Relaxed structures from a DFT study of the reaction Cl* + H* → HCl(g) (recombinative desorption) at the two atoms of one dimer (Si-Cl and Si-H) on otherwise clean Si(001)-2×1, with one As atom in the nearest like top site that isn't bonded to the site

They can include metastable forms and reference structures, such as a clean host or a free molecule. Learned potentials proposed many of the starting structures, and made any amorphous part.

A slab (AsClH33Si111, net moment 1 μB), relaxed in r2SCAN+rVV10 with the first 64 atoms held:
146
Lattice="15.3748 0 0 0 15.3748 0 0 0 22.5" pbc="T T F"
H 1.922 0.789 6
H 5.766 0.789 6
H 9.609 0.789 6
H 13.453 0.789 6
H 1.922 3.055 6
H 5.766 3.055 6
H 9.609 3.055 6
H 13.453 3.055 6
H 1.922 4.633 6
H 5.766 4.633 6
H 9.609 4.633 6
H 13.453 4.633 6
H 1.922 6.899 6
H 5.766 6.899 6
H 9.609 6.899 6
H 13.453 6.899 6
H 1.922 8.476 6
H 5.766 8.476 6
H 9.609 8.476 6
H 13.453 8.476 6
H 1.922 10.742 6
H 5.766 10.742 6
H 9.609 10.742 6
H 13.453 10.742 6
H 1.922 12.32 6
H 5.766 12.32 6
H 9.609 12.32 6
H 13.453 12.32 6
H 1.922 14.586 6
H 5.766 14.586 6
H 9.609 14.586 6
H 13.453 14.586 6
Si 1.922 1.922 6.968
Si 5.766 1.922 6.968
Si 9.609 1.922 6.968
Si 13.453 1.922 6.968
Si 1.922 5.766 6.968
Si 5.766 5.766 6.968
Si 9.609 5.766 6.968
Si 13.453 5.766 6.968
Si 1.922 9.609 6.968
Si 5.766 9.609 6.968
Si 9.609 9.609 6.968
Si 13.453 9.609 6.968
Si 1.922 13.453 6.968
Si 5.766 13.453 6.968
Si 9.609 13.453 6.968
Si 13.453 13.453 6.968
Si 0 1.922 8.327
Si 3.844 1.922 8.327
Si 7.687 1.922 8.327
Si 11.531 1.922 8.327
Si 0 5.766 8.327
Si 3.844 5.766 8.327
Si 7.687 5.766 8.327
Si 11.531 5.766 8.327
Si 0 9.609 8.327
Si 3.844 9.609 8.327
Si 7.687 9.609 8.327
Si 11.531 9.609 8.327
Si 0 13.453 8.327
Si 3.844 13.453 8.327
Si 7.687 13.453 8.327
Si 11.531 13.453 8.327
Si 3.867 0.001 9.69
Si 7.629 0.001 9.686
Si 15.314 -0.001 9.68
Si 3.901 3.842 9.676
Si 7.665 3.844 9.682
Si 11.588 3.846 9.68
Si 15.358 3.844 9.686
Si 3.865 7.686 9.687
Si 7.633 7.686 9.682
Si 11.559 7.688 9.679
Si 15.316 7.688 9.681
Si 3.901 11.534 9.678
Si 7.671 11.532 9.687
Si 11.585 11.53 9.689
Si 15.351 11.531 9.688
Si 11.545 15.373 9.687
Si 1.894 0 10.94
Si 1.952 3.843 10.942
Si 9.632 3.853 10.938
Si 1.895 7.687 10.941
Si 9.594 7.685 10.932
Si 1.949 11.532 10.94
Si 9.581 -0.001 10.954
Si 9.631 11.525 10.96
Si 5.782 3.837 11.131
Si 13.475 3.846 11.137
Si 5.748 7.68 11.142
Si 13.433 7.693 11.139
Si 5.786 11.541 11.131
Si 13.473 11.528 11.149
Si 13.427 15.368 11.136
Si 5.747 0.008 11.153
Si 1.925 1.921 12.268
Si 9.585 1.935 12.254
Si 1.925 5.766 12.269
Si 9.617 5.771 12.251
Si 1.92 9.61 12.267
Si 9.641 9.592 12.263
Si 1.92 13.453 12.267
Si 9.604 13.452 12.29
Si 13.468 1.919 12.534
Si 5.764 5.749 12.544
Si 13.459 5.765 12.542
Si 5.746 9.617 12.527
Si 5.779 1.934 12.565
Si 13.443 9.608 12.562
Si 5.764 13.454 12.554
Si 13.449 13.454 12.557
Si 7.82 5.713 13.744
Si 7.784 9.575 13.744
Si 0.111 1.811 13.804
Si 7.834 1.912 13.787
Si 11.425 1.949 13.757
Si 3.742 2.032 13.805
Si 3.741 5.654 13.805
Si 11.415 5.782 13.763
Si 0.108 5.874 13.801
Si 0.105 9.501 13.801
Si 3.734 9.721 13.803
Si 11.406 9.659 13.808
Si 3.734 13.347 13.803
Si 11.424 13.342 13.824
Si 0.106 13.559 13.805
Si 7.782 13.577 13.826
Si 2.854 0.003 14.538
Si 0.988 3.844 14.536
Si 2.861 7.687 14.537
Si 0.991 11.529 14.537
Si 8.715 11.565 14.55
Si 10.494 15.347 14.551
Si 10.684 3.858 14.898
Si 8.425 7.654 14.96
Si 10.832 7.703 14.994
Si 8.277 0.059 15.224
As 8.269 3.84 15.199
Si 10.927 11.505 15.24
Si 3.209 3.843 15.263
Si 0.636 7.688 15.259
Si 3.215 11.534 15.265
Si 0.629 15.372 15.266
H 11.317 7.672 16.403
Cl 7.62 7.666 16.876

A slab (AsClH33Si111, net moment 1 μB), relaxed in r2SCAN+rVV10 with the first 64 atoms held:
146
Lattice="15.3748 0 0 0 15.3748 0 0 0 22.5" pbc="T T F"
H 1.922 0.789 6
H 5.766 0.789 6
H 9.609 0.789 6
H 13.453 0.789 6
H 1.922 3.055 6
H 5.766 3.055 6
H 9.609 3.055 6
H 13.453 3.055 6
H 1.922 4.633 6
H 5.766 4.633 6
H 9.609 4.633 6
H 13.453 4.633 6
H 1.922 6.899 6
H 5.766 6.899 6
H 9.609 6.899 6
H 13.453 6.899 6
H 1.922 8.476 6
H 5.766 8.476 6
H 9.609 8.476 6
H 13.453 8.476 6
H 1.922 10.742 6
H 5.766 10.742 6
H 9.609 10.742 6
H 13.453 10.742 6
H 1.922 12.32 6
H 5.766 12.32 6
H 9.609 12.32 6
H 13.453 12.32 6
H 1.922 14.586 6
H 5.766 14.586 6
H 9.609 14.586 6
H 13.453 14.586 6
Si 1.922 1.922 6.968
Si 5.766 1.922 6.968
Si 9.609 1.922 6.968
Si 13.453 1.922 6.968
Si 1.922 5.766 6.968
Si 5.766 5.766 6.968
Si 9.609 5.766 6.968
Si 13.453 5.766 6.968
Si 1.922 9.609 6.968
Si 5.766 9.609 6.968
Si 9.609 9.609 6.968
Si 13.453 9.609 6.968
Si 1.922 13.453 6.968
Si 5.766 13.453 6.968
Si 9.609 13.453 6.968
Si 13.453 13.453 6.968
Si 0 1.922 8.327
Si 3.844 1.922 8.327
Si 7.687 1.922 8.327
Si 11.531 1.922 8.327
Si 0 5.766 8.327
Si 3.844 5.766 8.327
Si 7.687 5.766 8.327
Si 11.531 5.766 8.327
Si 0 9.609 8.327
Si 3.844 9.609 8.327
Si 7.687 9.609 8.327
Si 11.531 9.609 8.327
Si 0 13.453 8.327
Si 3.844 13.453 8.327
Si 7.687 13.453 8.327
Si 11.531 13.453 8.327
Si 3.906 0 9.682
Si 7.671 -0.001 9.686
Si 11.587 0 9.689
Si 15.353 0.001 9.689
Si 3.861 3.843 9.682
Si 7.636 3.846 9.685
Si 11.56 3.844 9.678
Si 15.317 3.842 9.68
Si 3.904 7.687 9.681
Si 7.659 7.688 9.678
Si 11.585 7.686 9.683
Si 15.356 7.687 9.686
Si 3.864 11.531 9.686
Si 7.63 11.529 9.688
Si 11.544 11.531 9.687
Si 15.315 11.533 9.679
Si 1.951 0 10.94
Si 1.894 3.843 10.941
Si 9.601 3.852 10.937
Si 1.951 7.687 10.941
Si 9.622 7.686 10.932
Si 1.893 11.531 10.939
Si 9.584 11.522 10.959
Si 9.632 15.372 10.955
Si 5.74 3.844 11.132
Si 13.433 3.837 11.136
Si 5.788 7.689 11.141
Si 13.474 7.685 11.139
Si 5.741 11.529 11.145
Si 13.428 11.539 11.132
Si 5.794 15.372 11.142
Si 13.474 0.004 11.152
Si 9.618 5.771 12.248
Si 1.923 1.921 12.269
Si 9.643 1.934 12.254
Si 1.925 5.765 12.268
Si 1.923 9.61 12.268
Si 9.58 9.591 12.266
Si 9.603 13.449 12.284
Si 1.92 13.453 12.266
Si 5.759 1.927 12.542
Si 5.762 5.758 12.543
Si 13.461 5.757 12.54
Si 13.467 9.617 12.532
Si 13.444 1.928 12.563
Si 5.769 9.609 12.554
Si 5.765 13.453 12.556
Si 13.451 13.451 12.555
Si 7.817 2.009 13.745
Si 7.821 5.723 13.739
Si 3.737 1.815 13.806
Si 11.401 1.86 13.804
Si 0.106 2.031 13.804
Si 0.109 5.653 13.802
Si 11.417 5.779 13.758
Si 3.74 5.873 13.805
Si 3.739 9.502 13.802
Si 11.43 9.575 13.759
Si 0.108 9.72 13.802
Si 7.803 9.661 13.798
Si 0.107 13.344 13.804
Si 7.788 13.347 13.82
Si 3.734 13.56 13.803
Si 11.424 13.559 13.817
Si 0.989 0.001 14.537
Si 2.855 3.845 14.54
Si 0.989 7.686 14.531
Si 2.852 11.53 14.538
Si 10.489 11.557 14.543
Si 8.698 15.369 14.549
Si 10.74 3.839 14.882
Si 8.372 7.677 14.949
Si 10.781 7.681 14.998
Si 10.913 0.018 15.227
As 8.318 3.86 15.207
Si 8.279 11.504 15.245
Si 3.212 -0.001 15.263
Si 0.631 3.842 15.265
Si 3.211 7.689 15.26
Si 0.627 11.531 15.265
H 11.303 7.693 16.394
Cl 7.608 7.625 16.881

A slab (AsClH33Si111, net moment 1 μB), relaxed in r2SCAN+rVV10 with the first 64 atoms held:
146
Lattice="15.3748 0 0 0 15.3748 0 0 0 25" pbc="T T F"
H 1.922 0.789 6
H 5.766 0.789 6
H 9.609 0.789 6
H 13.453 0.789 6
H 1.922 3.055 6
H 5.766 3.055 6
H 9.609 3.055 6
H 13.453 3.055 6
H 1.922 4.633 6
H 5.766 4.633 6
H 9.609 4.633 6
H 13.453 4.633 6
H 1.922 6.899 6
H 5.766 6.899 6
H 9.609 6.899 6
H 13.453 6.899 6
H 1.922 8.476 6
H 5.766 8.476 6
H 9.609 8.476 6
H 13.453 8.476 6
H 1.922 10.742 6
H 5.766 10.742 6
H 9.609 10.742 6
H 13.453 10.742 6
H 1.922 12.32 6
H 5.766 12.32 6
H 9.609 12.32 6
H 13.453 12.32 6
H 1.922 14.586 6
H 5.766 14.586 6
H 9.609 14.586 6
H 13.453 14.586 6
Si 1.922 1.922 6.968
Si 5.766 1.922 6.968
Si 9.609 1.922 6.968
Si 13.453 1.922 6.968
Si 1.922 5.766 6.968
Si 5.766 5.766 6.968
Si 9.609 5.766 6.968
Si 13.453 5.766 6.968
Si 1.922 9.609 6.968
Si 5.766 9.609 6.968
Si 9.609 9.609 6.968
Si 13.453 9.609 6.968
Si 1.922 13.453 6.968
Si 5.766 13.453 6.968
Si 9.609 13.453 6.968
Si 13.453 13.453 6.968
Si 0 1.922 8.327
Si 3.844 1.922 8.327
Si 7.687 1.922 8.327
Si 11.531 1.922 8.327
Si 0 5.766 8.327
Si 3.844 5.766 8.327
Si 7.687 5.766 8.327
Si 11.531 5.766 8.327
Si 0 9.609 8.327
Si 3.844 9.609 8.327
Si 7.687 9.609 8.327
Si 11.531 9.609 8.327
Si 0 13.453 8.327
Si 3.844 13.453 8.327
Si 7.687 13.453 8.327
Si 11.531 13.453 8.327
Si 3.867 0.001 9.69
Si 7.629 0.001 9.686
Si 15.314 -0.001 9.68
Si 3.901 3.842 9.676
Si 7.665 3.844 9.682
Si 11.588 3.846 9.68
Si 15.357 3.844 9.686
Si 3.865 7.686 9.687
Si 7.633 7.686 9.682
Si 11.558 7.688 9.679
Si 15.316 7.688 9.681
Si 3.901 11.534 9.678
Si 7.671 11.532 9.687
Si 11.585 11.53 9.689
Si 15.351 11.531 9.688
Si 11.545 15.373 9.687
Si 1.893 0 10.939
Si 1.952 3.843 10.942
Si 9.633 3.853 10.937
Si 1.894 7.688 10.941
Si 9.594 7.685 10.933
Si 1.949 11.532 10.94
Si 9.581 0 10.954
Si 9.631 11.525 10.959
Si 5.782 3.837 11.131
Si 13.475 3.846 11.137
Si 5.748 7.68 11.142
Si 13.432 7.693 11.139
Si 5.786 11.541 11.131
Si 13.473 11.528 11.149
Si 13.426 15.368 11.137
Si 5.747 0.008 11.154
Si 1.925 1.921 12.268
Si 9.585 1.935 12.253
Si 1.925 5.766 12.269
Si 9.617 5.77 12.251
Si 1.92 9.61 12.267
Si 9.641 9.592 12.263
Si 1.92 13.453 12.266
Si 9.604 13.451 12.29
Si 13.467 1.919 12.535
Si 5.764 5.749 12.544
Si 13.458 5.765 12.542
Si 5.746 9.617 12.527
Si 5.78 1.934 12.566
Si 13.443 9.608 12.562
Si 5.764 13.454 12.554
Si 13.449 13.454 12.557
Si 7.821 5.713 13.745
Si 7.784 9.575 13.744
Si 0.11 1.811 13.804
Si 7.834 1.914 13.787
Si 3.742 2.032 13.805
Si 11.424 1.952 13.758
Si 3.741 5.654 13.805
Si 11.414 5.779 13.765
Si 0.108 5.874 13.801
Si 0.105 9.501 13.801
Si 3.734 9.722 13.803
Si 11.406 9.659 13.808
Si 3.734 13.347 13.803
Si 11.424 13.341 13.824
Si 0.106 13.559 13.804
Si 7.781 13.577 13.827
Si 2.854 0.003 14.538
Si 0.988 3.844 14.536
Si 2.861 7.687 14.537
Si 0.991 11.529 14.537
Si 8.716 11.565 14.549
Si 10.494 15.347 14.549
Si 10.688 3.858 14.911
Si 8.425 7.654 14.96
Si 10.833 7.702 14.992
Si 8.278 0.059 15.222
As 8.27 3.841 15.2
Si 10.928 11.504 15.242
Si 3.21 3.843 15.262
Si 0.636 7.688 15.259
Si 3.215 11.534 15.265
Si 0.629 15.373 15.265
H 11.317 7.672 16.402
Cl 7.621 7.666 16.876

A slab (AsH32Si111, net moment 1 μB), relaxed in r2SCAN+rVV10 with the first 64 atoms held:
144
Lattice="15.3748 0 0 0 15.3748 0 0 0 25" pbc="T T F"
H 1.922 0.789 6
H 5.766 0.789 6
H 9.609 0.789 6
H 13.453 0.789 6
H 1.922 3.055 6
H 5.766 3.055 6
H 9.609 3.055 6
H 13.453 3.055 6
H 1.922 4.633 6
H 5.766 4.633 6
H 9.609 4.633 6
H 13.453 4.633 6
H 1.922 6.899 6
H 5.766 6.899 6
H 9.609 6.899 6
H 13.453 6.899 6
H 1.922 8.476 6
H 5.766 8.476 6
H 9.609 8.476 6
H 13.453 8.476 6
H 1.922 10.742 6
H 5.766 10.742 6
H 9.609 10.742 6
H 13.453 10.742 6
H 1.922 12.32 6
H 5.766 12.32 6
H 9.609 12.32 6
H 13.453 12.32 6
H 1.922 14.586 6
H 5.766 14.586 6
H 9.609 14.586 6
H 13.453 14.586 6
Si 1.922 1.922 6.968
Si 5.766 1.922 6.968
Si 9.609 1.922 6.968
Si 13.453 1.922 6.968
Si 1.922 5.766 6.968
Si 5.766 5.766 6.968
Si 9.609 5.766 6.968
Si 13.453 5.766 6.968
Si 1.922 9.609 6.968
Si 5.766 9.609 6.968
Si 9.609 9.609 6.968
Si 13.453 9.609 6.968
Si 1.922 13.453 6.968
Si 5.766 13.453 6.968
Si 9.609 13.453 6.968
Si 13.453 13.453 6.968
Si 0 1.922 8.327
Si 3.844 1.922 8.327
Si 7.687 1.922 8.327
Si 11.531 1.922 8.327
Si 0 5.766 8.327
Si 3.844 5.766 8.327
Si 7.687 5.766 8.327
Si 11.531 5.766 8.327
Si 0 9.609 8.327
Si 3.844 9.609 8.327
Si 7.687 9.609 8.327
Si 11.531 9.609 8.327
Si 0 13.453 8.327
Si 3.844 13.453 8.327
Si 7.687 13.453 8.327
Si 11.531 13.453 8.327
Si 3.868 0.001 9.691
Si 7.629 0.001 9.686
Si 15.316 -0.001 9.679
Si 3.898 3.842 9.677
Si 7.657 3.841 9.674
Si 11.588 3.845 9.679
Si 15.352 3.845 9.688
Si 3.868 7.686 9.689
Si 7.645 7.686 9.69
Si 11.559 7.688 9.684
Si 15.315 7.688 9.682
Si 3.899 11.533 9.678
Si 7.666 11.535 9.68
Si 11.586 11.531 9.685
Si 15.348 11.53 9.689
Si 11.545 15.372 9.687
Si 1.894 0 10.94
Si 1.949 3.843 10.941
Si 9.623 3.841 10.92
Si 1.895 7.687 10.942
Si 1.947 11.531 10.939
Si 9.626 11.537 10.942
Si 9.604 7.685 10.956
Si 9.581 15.372 10.954
Si 5.78 3.834 11.13
Si 13.47 3.852 11.144
Si 5.756 7.68 11.143
Si 13.434 7.692 11.146
Si 5.787 11.543 11.129
Si 13.43 15.367 11.133
Si 5.749 0.007 11.155
Si 13.47 11.524 11.153
Si 9.586 1.934 12.245
Si 1.926 1.921 12.268
Si 9.638 5.746 12.255
Si 1.924 5.764 12.269
Si 1.92 9.61 12.268
Si 9.662 9.617 12.264
Si 1.921 13.452 12.266
Si 9.608 13.451 12.287
Si 13.472 1.918 12.53
Si 5.762 5.748 12.543
Si 5.744 9.619 12.525
Si 5.782 1.934 12.568
Si 13.447 5.769 12.559
Si 13.435 9.605 12.572
Si 5.766 13.453 12.556
Si 13.452 13.454 12.553
Si 11.428 1.946 13.744
Si 0.111 1.811 13.804
Si 7.841 1.906 13.784
Si 3.743 2.033 13.806
Si 3.739 5.653 13.805
Si 7.816 5.663 13.753
Si 11.405 5.822 13.799
Si 0.106 5.875 13.804
Si 0.103 9.5 13.802
Si 7.778 9.626 13.756
Si 11.401 9.63 13.83
Si 3.734 9.725 13.803
Si 3.735 13.347 13.803
Si 11.431 13.338 13.82
Si 0.107 13.557 13.803
Si 7.785 13.58 13.828
Si 2.856 0.004 14.537
Si 0.987 3.845 14.538
Si 2.864 7.688 14.534
Si 8.758 7.658 14.534
Si 0.991 11.527 14.538
Si 10.5 15.343 14.537
Si 8.759 11.59 14.552
Si 10.719 3.856 14.899
Si 8.286 0.058 15.222
As 8.302 3.816 15.212
Si 10.955 7.708 15.16
Si 10.966 11.502 15.248
Si 3.21 3.842 15.266
Si 0.641 7.688 15.259
Si 3.216 11.536 15.267
Si 0.632 15.372 15.262

A slab (AsH32Si111, net moment 1 μB), relaxed in r2SCAN+rVV10 with the first 64 atoms held:
144
Lattice="15.3748 0 0 0 15.3748 0 0 0 25" pbc="T T F"
H 1.922 0.789 6
H 5.766 0.789 6
H 9.609 0.789 6
H 13.453 0.789 6
H 1.922 3.055 6
H 5.766 3.055 6
H 9.609 3.055 6
H 13.453 3.055 6
H 1.922 4.633 6
H 5.766 4.633 6
H 9.609 4.633 6
H 13.453 4.633 6
H 1.922 6.899 6
H 5.766 6.899 6
H 9.609 6.899 6
H 13.453 6.899 6
H 1.922 8.476 6
H 5.766 8.476 6
H 9.609 8.476 6
H 13.453 8.476 6
H 1.922 10.742 6
H 5.766 10.742 6
H 9.609 10.742 6
H 13.453 10.742 6
H 1.922 12.32 6
H 5.766 12.32 6
H 9.609 12.32 6
H 13.453 12.32 6
H 1.922 14.586 6
H 5.766 14.586 6
H 9.609 14.586 6
H 13.453 14.586 6
Si 1.922 1.922 6.968
Si 5.766 1.922 6.968
Si 9.609 1.922 6.968
Si 13.453 1.922 6.968
Si 1.922 5.766 6.968
Si 5.766 5.766 6.968
Si 9.609 5.766 6.968
Si 13.453 5.766 6.968
Si 1.922 9.609 6.968
Si 5.766 9.609 6.968
Si 9.609 9.609 6.968
Si 13.453 9.609 6.968
Si 1.922 13.453 6.968
Si 5.766 13.453 6.968
Si 9.609 13.453 6.968
Si 13.453 13.453 6.968
Si 0 1.922 8.327
Si 3.844 1.922 8.327
Si 7.687 1.922 8.327
Si 11.531 1.922 8.327
Si 0 5.766 8.327
Si 3.844 5.766 8.327
Si 7.687 5.766 8.327
Si 11.531 5.766 8.327
Si 0 9.609 8.327
Si 3.844 9.609 8.327
Si 7.687 9.609 8.327
Si 11.531 9.609 8.327
Si 0 13.453 8.327
Si 3.844 13.453 8.327
Si 7.687 13.453 8.327
Si 11.531 13.453 8.327
Si 3.906 0 9.682
Si 7.67 -0.001 9.684
Si 11.588 0 9.688
Si 15.355 0 9.686
Si 3.86 3.844 9.683
Si 7.631 3.844 9.68
Si 11.562 3.844 9.675
Si 15.313 3.844 9.682
Si 3.906 7.687 9.682
Si 7.67 7.689 9.685
Si 11.587 7.688 9.688
Si 15.355 7.687 9.686
Si 3.86 11.531 9.686
Si 7.623 11.531 9.682
Si 11.545 11.531 9.685
Si 15.31 11.531 9.681
Si 1.952 0 10.94
Si 1.893 3.844 10.942
Si 9.597 3.844 10.923
Si 1.952 7.688 10.94
Si 1.89 11.531 10.94
Si 9.576 11.531 10.943
Si 9.63 7.693 10.952
Si 9.63 15.369 10.952
Si 13.477 0.001 11.146
Si 5.741 3.843 11.133
Si 13.43 3.843 11.143
Si 5.795 7.689 11.141
Si 13.477 7.686 11.146
Si 5.738 11.531 11.144
Si 13.424 11.531 11.139
Si 5.795 15.373 11.141
Si 9.643 1.932 12.246
Si 9.643 5.755 12.246
Si 1.924 1.921 12.268
Si 1.924 5.766 12.267
Si 1.921 9.609 12.267
Si 9.601 9.616 12.276
Si 9.601 13.447 12.275
Si 1.921 13.453 12.267
Si 5.761 1.926 12.544
Si 5.761 5.76 12.544
Si 13.451 1.924 12.554
Si 13.451 5.763 12.554
Si 5.767 9.609 12.554
Si 13.453 9.612 12.55
Si 13.453 13.45 12.55
Si 5.767 13.453 12.554
Si 7.823 1.998 13.74
Si 7.823 5.688 13.739
Si 3.738 1.814 13.806
Si 11.41 1.843 13.787
Si 0.107 2.029 13.802
Si 0.108 5.656 13.803
Si 11.411 5.844 13.787
Si 3.738 5.875 13.806
Si 3.736 9.502 13.802
Si 11.424 9.518 13.8
Si 0.107 9.716 13.804
Si 7.79 9.72 13.815
Si 0.107 13.344 13.804
Si 7.791 13.341 13.814
Si 11.423 13.546 13.8
Si 3.736 13.562 13.802
Si 0.989 -0.001 14.537
Si 2.854 3.844 14.537
Si 0.989 7.686 14.538
Si 8.701 7.702 14.535
Si 2.856 11.532 14.538
Si 10.524 11.532 14.538
Si 8.703 15.359 14.535
Si 10.767 3.844 14.815
Si 10.915 0.005 15.217
As 8.364 3.843 15.207
Si 10.914 7.682 15.215
Si 3.214 -0.001 15.264
Si 0.632 3.843 15.262
Si 3.214 7.69 15.265
Si 0.633 11.53 15.262
Si 8.303 11.531 15.279

A slab (AsH32Si111, net moment 1 μB), relaxed in r2SCAN+rVV10 with the first 64 atoms held:
144
Lattice="15.3748 0 0 0 15.3748 0 0 0 25" pbc="T T F"
H 1.922 0.789 6
H 5.766 0.789 6
H 9.609 0.789 6
H 13.453 0.789 6
H 1.922 3.055 6
H 5.766 3.055 6
H 9.609 3.055 6
H 13.453 3.055 6
H 1.922 4.633 6
H 5.766 4.633 6
H 9.609 4.633 6
H 13.453 4.633 6
H 1.922 6.899 6
H 5.766 6.899 6
H 9.609 6.899 6
H 13.453 6.899 6
H 1.922 8.476 6
H 5.766 8.476 6
H 9.609 8.476 6
H 13.453 8.476 6
H 1.922 10.742 6
H 5.766 10.742 6
H 9.609 10.742 6
H 13.453 10.742 6
H 1.922 12.32 6
H 5.766 12.32 6
H 9.609 12.32 6
H 13.453 12.32 6
H 1.922 14.586 6
H 5.766 14.586 6
H 9.609 14.586 6
H 13.453 14.586 6
Si 1.922 1.922 6.968
Si 5.766 1.922 6.968
Si 9.609 1.922 6.968
Si 13.453 1.922 6.968
Si 1.922 5.766 6.968
Si 5.766 5.766 6.968
Si 9.609 5.766 6.968
Si 13.453 5.766 6.968
Si 1.922 9.609 6.968
Si 5.766 9.609 6.968
Si 9.609 9.609 6.968
Si 13.453 9.609 6.968
Si 1.922 13.453 6.968
Si 5.766 13.453 6.968
Si 9.609 13.453 6.968
Si 13.453 13.453 6.968
Si 0 1.922 8.327
Si 3.844 1.922 8.327
Si 7.687 1.922 8.327
Si 11.531 1.922 8.327
Si 0 5.766 8.327
Si 3.844 5.766 8.327
Si 7.687 5.766 8.327
Si 11.531 5.766 8.327
Si 0 9.609 8.327
Si 3.844 9.609 8.327
Si 7.687 9.609 8.327
Si 11.531 9.609 8.327
Si 0 13.453 8.327
Si 3.844 13.453 8.327
Si 7.687 13.453 8.327
Si 11.531 13.453 8.327
Si 3.866 0.001 9.688
Si 7.629 0 9.686
Si 15.313 -0.001 9.681
Si 3.906 3.844 9.68
Si 7.664 3.844 9.679
Si 11.594 3.844 9.675
Si 15.36 3.844 9.686
Si 3.866 7.686 9.688
Si 7.629 7.687 9.686
Si 11.546 7.689 9.685
Si 15.313 7.688 9.681
Si 3.906 11.531 9.681
Si 7.671 11.531 9.685
Si 11.593 11.531 9.683
Si 15.356 11.531 9.688
Si 11.546 15.373 9.685
Si 1.893 0 10.939
Si 1.955 3.844 10.942
Si 9.637 3.844 10.922
Si 1.893 7.687 10.939
Si 1.952 11.531 10.94
Si 9.639 11.531 10.943
Si 9.583 -0.002 10.951
Si 9.583 7.689 10.951
Si 5.744 0.007 11.15
Si 5.787 3.844 11.139
Si 13.477 3.844 11.135
Si 5.744 7.681 11.15
Si 13.425 7.694 11.138
Si 5.792 11.531 11.139
Si 13.477 11.531 11.147
Si 13.425 15.369 11.138
Si 9.583 1.935 12.248
Si 9.583 5.753 12.248
Si 1.924 1.92 12.268
Si 1.924 5.767 12.268
Si 1.919 9.609 12.266
Si 9.605 9.613 12.275
Si 9.605 13.448 12.276
Si 1.919 13.454 12.267
Si 13.465 1.921 12.537
Si 13.464 5.767 12.537
Si 5.761 9.61 12.548
Si 5.761 13.452 12.548
Si 5.777 1.932 12.561
Si 5.777 5.755 12.561
Si 13.446 9.609 12.559
Si 13.446 13.453 12.558
Si 0.109 1.81 13.804
Si 7.829 1.907 13.781
Si 3.741 2.031 13.804
Si 11.418 1.951 13.758
Si 3.742 5.658 13.804
Si 11.418 5.737 13.758
Si 7.829 5.78 13.781
Si 0.109 5.876 13.804
Si 0.105 9.501 13.803
Si 7.784 9.502 13.806
Si 3.734 9.717 13.802
Si 11.416 9.729 13.818
Si 3.735 13.347 13.802
Si 11.417 13.334 13.818
Si 0.104 13.56 13.804
Si 7.783 13.559 13.807
Si 2.854 0.003 14.538
Si 0.987 3.843 14.536
Si 2.854 7.686 14.537
Si 10.489 7.721 14.54
Si 0.99 11.531 14.536
Si 10.491 15.342 14.54
Si 8.67 11.531 14.554
Si 10.645 3.844 14.916
Si 8.276 0.043 15.207
As 8.238 3.843 15.186
Si 8.275 7.644 15.208
Si 3.208 3.845 15.258
Si 0.629 7.689 15.265
Si 3.213 11.532 15.261
Si 10.896 11.531 15.28
Si 0.628 15.373 15.266
